Relaxed structures: Pnma Ru2Si(010) on Fm-3m Cu(100)

1 cell of Ru2Si(010) on 6 of Cu(100), with [100] along [011]; the film is strained by +2.5% and −4.0% in the plane and +0.9% along its normal. The learned potential PET-MAD placed the film on the substrate, for up to three pairs of terminations. DFT then relaxed up to 6 Å on each side of the interface, with the rest of the substrate held and the rest of the film rigid, and the same atoms of each slab alone.

The interface (42 Cu, 24 Ru and 12 Si atoms), relaxed in r2SCAN+rVV10:
78
Lattice="5.0479 0 0 0 7.5718 0 0 0 35.84" pbc="T T F"
Cu 0 2.523 6.653
Cu 2.524 2.523 6.653
Cu 0 5.047 6.653
Cu 2.524 5.047 6.653
Cu 0 7.57 6.653
Cu 2.524 7.57 6.653
Cu 1.261 1.261 8.371
Cu 3.785 1.261 8.371
Cu 1.261 3.784 8.371
Cu 3.785 3.784 8.371
Cu 1.261 6.308 8.371
Cu 3.785 6.308 8.371
Cu 0.001 0.001 10.149
Cu 2.525 0.001 10.149
Cu 0.001 2.525 10.149
Cu 2.525 2.525 10.149
Cu 0.001 5.049 10.149
Cu 2.525 5.049 10.149
Cu 1.262 1.262 11.902
Cu 3.786 1.262 11.902
Cu 1.262 3.786 11.902
Cu 3.786 3.786 11.902
Cu 1.262 6.31 11.902
Cu 3.786 6.31 11.902
Cu 0.009 2.526 13.678
Cu 2.526 2.526 13.674
Cu 2.51 5.048 13.674
Cu 5.034 5.048 13.674
Cu 0.002 7.57 13.674
Cu 2.533 7.569 13.678
Cu 1.3 1.253 15.439
Cu 3.823 1.27 15.439
Cu 3.757 3.788 15.445
Cu 1.234 6.307 15.445
Cu 1.247 3.8 15.456
Cu 3.77 6.295 15.456
Cu 2.598 0.013 17.149
Cu 0.074 2.511 17.148
Cu 0.06 0.004 17.277
Cu 2.584 2.519 17.277
Cu 2.37 5.049 17.264
Cu 4.894 5.047 17.264
Ru 0.997 3.715 19.198
Si 3.467 3.871 19.181
Si 0.944 6.225 19.181
Ru 3.521 6.38 19.198
Ru 1.664 0.985 19.26
Ru 4.188 1.539 19.26
Si 2.79 0.093 21.189
Si 0.266 2.431 21.19
Ru 2.671 2.683 21.188
Ru 4.443 4.793 21.227
Ru 1.919 5.302 21.227
Ru 0.147 7.412 21.188
Ru 1.744 0.991 23.2
Ru 4.268 1.532 23.201
Ru 0.963 3.649 23.209
Si 3.392 3.893 23.216
Si 0.867 6.202 23.215
Ru 3.486 6.446 23.209
Si 2.806 0.114 25.213
Si 0.283 2.414 25.213
Ru 2.667 2.68 25.205
Ru 4.444 4.763 25.241
Ru 1.919 5.335 25.243
Ru 0.141 7.413 25.204
Ru 1.733 1.009 27.162
Ru 4.26 1.514 27.161
Ru 0.977 3.675 27.264
Si 3.365 3.802 27.256
Si 0.836 6.292 27.257
Ru 3.497 6.421 27.259
Ru 0.186 0.045 29.243
Si 0.224 2.524 29.225
Ru 2.709 2.473 29.242
Ru 4.378 4.798 29.164
Ru 1.858 5.302 29.163
Si 2.752 7.569 29.225

The strained slab of Pnma Ru2Si(010) alone (24 Ru and 12 Si atoms), relaxed in r2SCAN+rVV10:
36
Lattice="5.0479 0 0 0 7.5718 0 0 0 24" pbc="T T F"
Si 3.419 3.734 6.953
Ru 0.937 3.843 6.975
Ru 3.46 6.25 6.974
Si 0.894 6.359 6.952
Ru 1.813 1.046 7.058
Ru 4.337 1.475 7.058
Si 2.806 0.021 8.961
Si 0.282 2.5 8.961
Ru 2.685 2.65 8.967
Ru 4.405 4.797 9.03
Ru 1.882 5.296 9.03
Ru 0.161 7.443 8.967
Ru 1.755 0.981 10.984
Ru 4.279 1.541 10.984
Ru 0.982 3.644 10.993
Si 3.399 3.895 11.012
Si 0.874 6.198 11.011
Ru 3.505 6.45 10.993
Si 2.81 0.113 13.001
Si 0.287 2.413 13.001
Ru 2.671 2.679 12.993
Ru 4.448 4.762 13.028
Ru 1.923 5.334 13.031
Ru 0.146 7.412 12.992
Ru 1.738 1.008 14.95
Ru 4.264 1.513 14.949
Si 3.369 3.801 15.044
Si 0.841 6.291 15.045
Ru 3.502 6.42 15.046
Ru 0.982 3.674 15.051
Ru 0.191 0.044 17.03
Si 0.229 2.523 17.012
Ru 2.714 2.472 17.03
Ru 4.383 4.797 16.951
Ru 1.862 5.301 16.951
Si 2.756 7.568 17.012
